Relaxed surfaces of FeCoB (P4/mbm)

Miller indices refer to the conventional cell with roughly a = 5.0 Å, c = 4.2 Å. A slab's termination, or an adsorbate's site, needn't be the most stable one. Unless it was free, the lattice is the bulk crystal's, which may come from another functional.

A (112) slab with C added as an adsorbate (20 B, 1 C, 20 Co and 20 Fe atoms, net moment 66 μB), relaxed in RPBE with the first 34 atoms held:
61
Lattice="7.1926 0 0 0 8.3398 0 0 0 22.6359" pbc="T T F"
Fe 1.798 1.697 5.873
Co 1.798 5.854 6.063
Fe 4.142 0.623 6.41
Fe 6.647 0.623 6.41
Co 4.147 4.792 6.524
Co 6.642 4.792 6.524
B 0.067 6.905 6.541
B 3.529 6.905 6.541
B 0.067 2.724 6.558
B 3.53 2.724 6.558
Fe 1.798 7.994 7.018
Co 1.798 3.762 7.065
Co 5.394 2.667 7.385
Fe 5.394 6.863 7.415
B 3.623 3.679 8.203
B 7.166 3.679 8.203
Co 0.599 1.64 8.279
Co 2.998 1.64 8.279
Fe 0.609 5.805 8.31
Fe 2.987 5.805 8.31
B 3.603 7.907 8.274
B 7.186 7.907 8.274
Co 5.394 0.591 8.825
Fe 5.394 4.777 8.822
Co 1.798 7.922 9.447
Fe 1.798 3.756 9.465
B 3.622 0.614 10.002
B 7.167 0.614 10.002
Fe 4.213 2.722 10.068
Fe 6.576 2.722 10.068
B 3.622 4.831 10.134
B 7.167 4.831 10.134
Co 4.211 6.892 10.068
Co 6.577 6.892 10.068
Co 1.791 5.862 10.643
Fe 1.804 1.685 10.704
Fe 5.394 0.672 11.325
Co 5.404 4.833 11.304
Co 2.984 3.793 11.844
B 3.608 5.827 11.787
B 7.142 5.896 11.84
Fe 0.621 7.993 11.832
Co 0.605 3.814 11.862
Fe 3.002 7.947 11.888
B 3.628 1.771 11.951
B 7.189 1.776 11.965
Fe 5.338 6.923 12.727
Co 5.426 2.768 12.767
Fe 1.742 5.842 13.027
Co 1.818 1.713 13.144
B 0.016 6.906 13.528
Co 6.657 0.667 13.623
B 0.129 2.761 13.62
B 3.549 2.756 13.573
Co 4.139 0.655 13.663
Fe 4.194 4.843 13.652
Fe 6.635 4.823 13.722
B 3.606 6.912 13.983
Co 1.773 7.904 14.157
Fe 1.914 3.908 14.327
C 2.806 5.723 14.622

A (112) slab (20 B, 20 Co and 20 Fe atoms, net moment 67.2 μB), relaxed in RPBE with the first 34 atoms held:
60
Lattice="7.1926 0 0 0 8.3398 0 0 0 22.6359" pbc="T T F"
Fe 1.798 1.697 5.873
Co 1.798 5.854 6.063
Fe 4.142 0.623 6.41
Fe 6.647 0.623 6.41
Co 4.147 4.792 6.524
Co 6.642 4.792 6.524
B 0.067 6.905 6.541
B 3.529 6.905 6.541
B 0.067 2.724 6.558
B 3.53 2.724 6.558
Fe 1.798 7.994 7.018
Co 1.798 3.762 7.065
Co 5.394 2.667 7.385
Fe 5.394 6.863 7.415
B 3.623 3.679 8.203
B 7.166 3.679 8.203
Co 0.599 1.64 8.279
Co 2.998 1.64 8.279
Fe 0.609 5.805 8.31
Fe 2.987 5.805 8.31
B 3.603 7.907 8.274
B 7.186 7.907 8.274
Co 5.394 0.591 8.825
Fe 5.394 4.777 8.822
Co 1.798 7.922 9.447
Fe 1.798 3.756 9.465
B 3.622 0.614 10.002
B 7.167 0.614 10.002
Fe 4.213 2.722 10.068
Fe 6.576 2.722 10.068
B 3.622 4.831 10.134
B 7.167 4.831 10.134
Co 4.211 6.892 10.068
Co 6.577 6.892 10.068
Fe 1.798 1.688 10.672
Co 1.798 5.864 10.69
Fe 5.394 0.666 11.316
Co 5.395 4.851 11.313
Fe 0.609 7.978 11.827
Fe 2.987 7.978 11.827
B 3.623 1.766 11.932
B 7.165 1.765 11.933
Co 0.599 3.804 11.857
Co 2.996 3.804 11.857
B 3.602 5.877 11.865
B 7.186 5.877 11.865
Co 5.394 2.777 12.749
Fe 5.393 6.92 12.723
Co 1.798 1.681 13.072
Fe 1.798 5.788 13.12
Co 4.147 0.653 13.612
Co 6.641 0.651 13.612
B 0.065 2.718 13.579
B 3.53 2.719 13.578
B 0.066 6.877 13.597
B 3.529 6.878 13.596
Fe 4.142 4.819 13.728
Fe 6.647 4.819 13.728
Co 1.797 7.93 14.074
Fe 1.798 3.743 14.266
